Relaxed surfaces of Al4ScMg3B16 (P6/mmm)

Miller indices refer to the conventional cell with roughly a = 6.1 Å, c = 6.7 Å. A slab's termination, or an adsorbate's site, needn't be the most stable one. Unless it was free, the lattice is the bulk crystal's, which may come from another functional.

A (0001) slab (8 Al, 32 B, 6 Mg and 2 Sc atoms), relaxed in r2SCAN with the first 24 atoms held:
48
Lattice="6.0724 0 0 -3.0362 5.2589 0 0 0 26.5889" pbc="T T F"
B 1.521 0.878 10.614
B 4.551 0.878 10.614
B 0 1.757 10.614
B 3.036 1.753 10.584
B 0 3.506 10.584
B 3.036 3.502 10.614
B -1.515 4.38 10.614
B 1.515 4.38 10.614
Sc 0 0 12.401
Mg 3.036 0 12.401
Mg -1.518 2.629 12.401
Mg 1.518 2.629 12.401
B 1.521 0.878 14.188
B 4.551 0.878 14.188
B 0 1.757 14.188
B 3.036 1.753 14.218
B 0 3.506 14.218
B 3.036 3.502 14.188
B -1.515 4.38 14.188
B 1.515 4.38 14.188
Al 0 0 15.77
Al 3.036 0 15.77
Al -1.518 2.629 15.77
Al 1.518 2.629 15.77
B 1.514 0.874 7.484
B 4.559 0.874 7.484
B 0 1.748 7.484
B 3.036 1.753 7.511
B 0 3.506 7.511
B 3.036 3.511 7.484
B -1.522 4.385 7.484
B 1.522 4.385 7.484
Al 0 0 8.973
Al 3.036 0 8.972
Al -1.518 2.629 8.972
Al 1.518 2.629 8.972
B 3.036 1.753 17.305
B 0 3.506 17.305
B 1.524 0.88 17.367
B 4.549 0.88 17.367
B 0 1.759 17.367
B 3.036 3.5 17.367
B -1.513 4.379 17.367
B 1.513 4.379 17.367
Sc 0 0 19.12
Mg 3.036 0 19.156
Mg -1.518 2.629 19.156
Mg 1.518 2.629 19.156

A (10-11) slab (12 Al, 48 B, 9 Mg and 3 Sc atoms), relaxed in r2SCAN with the first 24 atoms held:
72
Lattice="6.0724 0 0 3.0362 8.5473 0 0 0 26.0983" pbc="T T F"
B 4.551 6.018 11.596
B 7.594 6.018 11.596
B 3.036 1.91 11.717
B 6.072 1.931 11.739
Al 1.518 3.694 12.003
Al 4.554 3.694 12.003
Mg 3.036 7.968 12.003
Sc 6.072 7.968 12.003
B 3.036 5.457 12.267
B 6.072 5.478 12.288
B 1.515 1.369 12.41
B 4.558 1.369 12.41
B 6.072 4.378 13.648
B 3.036 4.404 13.664
B 1.515 0.289 13.795
B 4.558 0.289 13.795
Al 3.036 2.076 14.076
Al 6.072 2.076 14.076
Mg 4.554 6.35 14.076
Mg 7.591 6.35 14.076
B 1.515 3.864 14.356
B 4.558 3.864 14.356
B 3.036 8.321 14.503
B 6.072 8.295 14.487
B 1.525 0.676 7.62
B 4.547 0.676 7.62
Mg 3.036 2.633 7.688
B 6.072 5.217 7.747
B 3.036 5.257 7.714
Sc 6.072 2.619 7.752
Al 4.562 6.877 7.827
Al 7.582 6.877 7.827
B 3.036 0.128 8.055
B 6.072 0.189 8.074
B 4.551 4.608 8.22
B 7.594 4.608 8.22
B 3.036 7.58 9.512
B 1.517 3.478 9.622
B 4.555 3.478 9.622
B 6.072 7.647 9.551
Mg 1.522 1.059 9.956
Mg 4.551 1.059 9.956
Al 3.036 5.255 9.96
Al 6.072 5.275 9.971
B 4.549 7.127 10.208
B 7.596 7.127 10.208
B 3.036 2.992 10.336
B 6.072 2.97 10.314
B 1.515 2.801 15.757
B 4.558 2.801 15.757
B 3.036 7.206 15.884
B 6.072 7.21 15.892
Al 1.519 0.51 16.111
Al 4.553 0.51 16.111
Sc 3.036 4.712 16.135
Mg 6.072 4.711 16.112
B 3.036 2.269 16.435
B 6.072 2.261 16.424
B 4.561 6.695 16.52
B 7.584 6.695 16.52
B 6.072 1.18 17.849
B 3.036 1.169 17.854
B 4.555 5.596 18.058
B 7.59 5.596 18.058
Mg 1.509 3.112 18.312
Mg 4.563 3.112 18.312
Al 3.036 7.482 18.31
Al 6.072 7.476 18.275
B 1.517 0.554 18.36
B 4.556 0.554 18.36
B 6.072 5.15 18.474
B 3.036 5.198 18.507

A (11-22) slab (20 Al, 80 B, 15 Mg and 5 Sc atoms), relaxed in r2SCAN with the first 48 atoms held:
120
Lattice="9.0705 0 0 0 10.5177 0 0 0 25.2093" pbc="T T F"
B 4.125 1.753 10.815
B 4.148 3.502 10.836
B 4.148 7.016 10.836
B 4.125 8.765 10.815
Al 1.956 2.629 10.904
Mg 6.492 2.629 10.904
Al 1.956 7.888 10.904
Mg 6.492 7.888 10.904
B 8.835 1.757 10.973
B 8.858 3.506 10.993
B 8.858 7.012 10.993
B 8.835 8.761 10.973
Al 0.94 0 12.032
Mg 5.475 0 12.032
B 3.134 0.878 11.961
B 3.129 4.38 11.966
Al 0.94 5.259 12.032
Sc 5.475 5.259 12.032
B 3.129 6.137 11.966
B 3.134 9.639 11.961
B 7.817 0.878 12.103
B 7.821 4.38 12.098
B 7.821 6.137 12.098
B 7.817 9.639 12.103
B 2.115 1.757 13.091
B 2.093 3.506 13.071
B 2.093 7.012 13.071
B 2.115 8.761 13.091
B 6.825 1.753 13.248
Mg 4.459 2.629 13.16
Al 8.994 2.629 13.16
B 6.803 3.502 13.228
B 6.803 7.016 13.228
Mg 4.459 7.888 13.16
Al 8.994 7.888 13.16
B 6.825 8.765 13.248
B 1.097 0.878 14.221
B 1.101 4.38 14.216
B 1.101 6.137 14.216
B 1.097 9.639 14.221
Sc 3.443 0 14.287
Al 7.978 0 14.287
Mg 3.443 5.259 14.287
Al 7.978 5.259 14.287
B 5.789 0.878 14.354
B 5.784 4.38 14.358
B 5.784 6.137 14.358
B 5.789 9.639 14.354
Sc 0.474 5.259 7.446
Mg 0.575 0 7.452
B 7.028 0.767 7.544
B 7.028 9.751 7.544
B 7.202 4.452 7.613
B 7.202 6.066 7.613
Al 4.941 0 7.668
B 2.88 0.822 7.731
Al 5.068 5.259 7.725
B 2.88 9.696 7.731
B 2.894 4.453 7.755
B 2.894 6.064 7.755
Al 3.961 2.603 8.413
Al 3.961 7.915 8.413
Mg 8.468 2.639 8.471
Mg 8.468 7.878 8.471
B 6.164 1.806 8.566
B 6.133 3.49 8.56
B 6.133 7.028 8.56
B 6.164 8.712 8.566
B 1.772 1.774 8.685
B 1.785 3.481 8.679
B 1.785 7.037 8.679
B 1.772 8.744 8.685
Al 2.945 0 9.837
Sc 7.515 0 9.789
B 0.763 0.879 9.819
B 5.179 0.866 9.766
B 0.775 4.387 9.818
B 5.198 4.382 9.771
Mg 7.537 5.259 9.827
B 0.775 6.131 9.818
B 5.198 6.135 9.771
B 0.763 9.639 9.819
B 5.179 9.652 9.766
Al 2.977 5.259 9.86
Al 6.984 2.632 15.339
Al 6.984 7.885 15.339
B 0.073 1.756 15.355
B 4.737 1.782 15.409
Mg 2.4 2.63 15.367
B 0.092 3.503 15.371
B 4.751 3.501 15.433
B 0.092 7.015 15.371
B 4.751 7.017 15.433
Mg 2.4 7.887 15.367
B 4.737 8.735 15.409
B 0.073 8.761 15.355
B 8.186 0.856 16.528
B 8.15 4.41 16.506
B 8.15 6.108 16.506
B 8.186 9.662 16.528
B 3.79 0.839 16.631
B 3.74 4.423 16.575
B 3.74 6.095 16.575
B 3.79 9.679 16.631
Mg 1.456 0 16.677
Sc 1.448 5.259 16.657
Al 5.967 5.259 16.734
Al 5.996 0 16.794
B 7.07 1.814 17.442
B 7.028 3.437 17.437
B 7.028 7.081 17.437
B 7.07 8.704 17.442
Al 4.944 2.638 17.486
Al 4.944 7.879 17.486
B 2.87 1.853 17.582
B 2.741 3.395 17.581
B 2.741 7.123 17.581
B 2.87 8.664 17.582
Mg 0.318 2.638 17.735
Mg 0.318 7.879 17.735

A (10-12) slab (16 Al, 64 B, 12 Mg and 4 Sc atoms), relaxed in r2SCAN:
96
Lattice="6.0724 0 0 0 12.4909 0 0 0 26.2472" pbc="T T F"
Mg 1.499 12.345 7.479
Al 4.547 5.84 7.643
B 1.518 8.028 7.969
B 4.576 8.07 7.979
B 1.516 2.127 8.205
B 4.563 2.098 8.201
B 0.017 7.392 8.175
B 3.045 7.433 8.201
B 3.052 1.384 8.465
B 6.064 1.381 8.475
Mg 0.023 9.854 8.601
Sc 3.046 9.84 8.718
Al 0.042 3.631 8.811
Al 2.997 3.639 8.769
B 0.001 5.886 9.239
B 3.008 5.873 9.206
B 3.056 12.291 9.363
B 6.053 12.31 9.376
B 1.517 5.206 9.73
B 4.533 5.278 9.828
B 1.524 11.595 9.841
B 4.557 11.564 9.816
Al 1.519 1.398 10.325
Al 4.552 1.352 10.311
Mg 1.513 7.645 10.28
Mg 4.555 7.665 10.323
B 1.525 3.745 10.734
B 4.542 3.738 10.701
B 1.52 10.107 10.791
B 4.558 10.107 10.804
B 3.033 2.999 11.158
B 6.068 3.008 11.185
B 0.002 9.392 11.309
B 3.038 9.378 11.277
Al 6.069 11.674 11.646
Sc 6.071 5.449 11.712
Mg 3.026 5.463 11.716
Al 3.041 11.679 11.651
B 3.037 1.511 12.076
B 6.068 1.494 12.064
B 0.002 7.915 12.26
B 3.036 7.93 12.288
B 1.512 0.765 12.559
B 4.554 0.764 12.557
B 1.52 7.183 12.751
B 4.552 7.187 12.76
Mg 1.515 3.24 13.128
Mg 4.551 3.235 13.119
Al 1.519 9.482 13.12
Al 4.556 9.484 13.127
B 1.515 11.78 13.487
B 4.556 11.784 13.497
B 1.518 5.712 13.69
B 4.549 5.711 13.688
B 0 11.036 13.959
B 3.038 11.052 13.987
B 0.001 4.965 14.171
B 3.032 4.982 14.183
Sc 3.034 1.027 14.536
Mg 6.063 1.012 14.531
Al 0.005 7.288 14.596
Al 3.033 7.293 14.601
B 3.038 9.575 14.938
B 0.002 9.589 14.97
B 3.032 3.468 15.062
B 6.07 3.477 15.09
B 1.522 8.86 15.443
B 1.506 2.738 15.546
B 4.561 2.731 15.513
B 4.556 8.86 15.456
Al 1.516 5.124 15.936
Al 4.555 5.078 15.922
Mg 1.519 11.302 15.924
Mg 4.55 11.322 15.967
B 1.497 1.197 16.419
B 1.521 7.403 16.431
B 4.56 7.371 16.407
B 4.553 1.27 16.518
B 0.02 6.676 16.884
B 3.017 6.657 16.871
B 3.038 0.589 17.008
B 6.044 0.603 17.042
Al 3.078 2.845 17.436
Al 6.033 2.837 17.478
Sc 0.01 9.127 17.529
Mg 3.059 9.113 17.646
B 0.016 5.092 17.782
B 3.028 5.095 17.773
B 4.552 4.349 18.042
B 1.527 4.378 18.046
B 0.009 11.534 18.046
B 3.053 11.575 18.072
B 1.54 10.897 18.268
B 4.554 10.939 18.279
Al 1.511 0.636 18.604
Mg 4.536 6.622 18.768

A (0001) slab (16 Al, 64 B, 12 Mg and 4 Sc atoms), relaxed in r2SCAN:
96
Lattice="6.0724 0 0 0 10.5177 0 0 0 28.376" pbc="T T F"
Mg 1.506 7.852 7.523
Mg 4.567 7.852 7.523
Sc 0 0.114 7.648
Mg 0 5.181 7.662
B 1.535 0.897 9.241
B 4.537 0.897 9.241
B 1.533 6.125 9.241
B 4.54 6.125 9.241
B 3.036 7.009 9.23
B 0 8.769 9.235
B 3.036 8.77 9.219
B 1.531 9.658 9.207
B 4.541 9.658 9.207
B 0 1.774 9.267
B 3.036 1.772 9.253
B 0 3.504 9.286
B 3.036 3.502 9.263
B 1.536 4.368 9.259
B 4.537 4.368 9.259
B 0 7.006 9.295
Al 0 0.016 10.825
Al 3.036 0.019 10.774
Al 1.531 2.627 10.776
Al 4.541 2.627 10.776
Al 0 5.249 10.826
Al 3.036 5.248 10.773
Al 1.524 7.897 10.811
Al 4.548 7.897 10.811
B 1.522 0.877 12.404
B 4.55 0.877 12.404
B 3.036 1.747 12.378
B 0 1.757 12.414
B 0 3.501 12.391
B 3.036 3.497 12.4
B 1.514 4.374 12.405
B 4.559 4.374 12.405
B 1.515 6.137 12.399
B 4.557 6.137 12.399
B 0 7.013 12.377
B 3.036 7.012 12.377
B 0 8.759 12.396
B 3.036 8.767 12.35
B 1.52 9.639 12.391
B 4.552 9.639 12.391
Mg 1.519 2.626 14.192
Mg 4.553 2.626 14.192
Mg 0 5.256 14.191
Sc 3.036 5.255 14.174
Mg 1.517 7.885 14.184
Mg 4.555 7.885 14.184
Sc 0 10.514 14.202
Mg 3.036 10.515 14.185
B 1.521 0.878 15.977
B 4.551 0.878 15.977
B 0 1.753 15.999
B 3.036 1.754 15.999
B 0 3.508 16.026
B 3.036 3.5 15.98
B 1.516 4.381 15.985
B 4.556 4.381 15.985
B 1.514 6.136 15.972
B 4.558 6.136 15.972
B 0 7.006 15.998
B 3.036 7.016 15.962
B 0 8.755 15.976
B 3.036 8.76 15.985
B 1.522 9.633 15.971
B 4.55 9.633 15.971
Al 3.036 10.508 17.55
Al 1.512 2.638 17.565
Al 4.561 2.638 17.565
Al 0 5.278 17.602
Al 3.036 5.275 17.551
Al 1.505 7.886 17.6
Al 4.568 7.886 17.6
Al 0 10.507 17.602
B 1.504 0.866 19.135
B 4.569 0.866 19.135
B 3.036 1.747 19.081
B 0 1.75 19.146
B 3.036 3.51 19.141
B 1.501 6.155 19.135
B 4.571 6.155 19.135
B 0 7.031 19.123
B 3.036 7.033 19.109
B 0 8.761 19.113
B 3.036 8.763 19.09
B 1.501 9.627 19.117
B 4.572 9.627 19.117
B 0 3.512 19.157
B 1.505 4.4 19.169
B 4.568 4.4 19.169
Sc 3.036 5.373 20.728
Mg 3.036 10.44 20.714
Mg 1.53 2.593 20.853
Mg 4.542 2.593 20.853
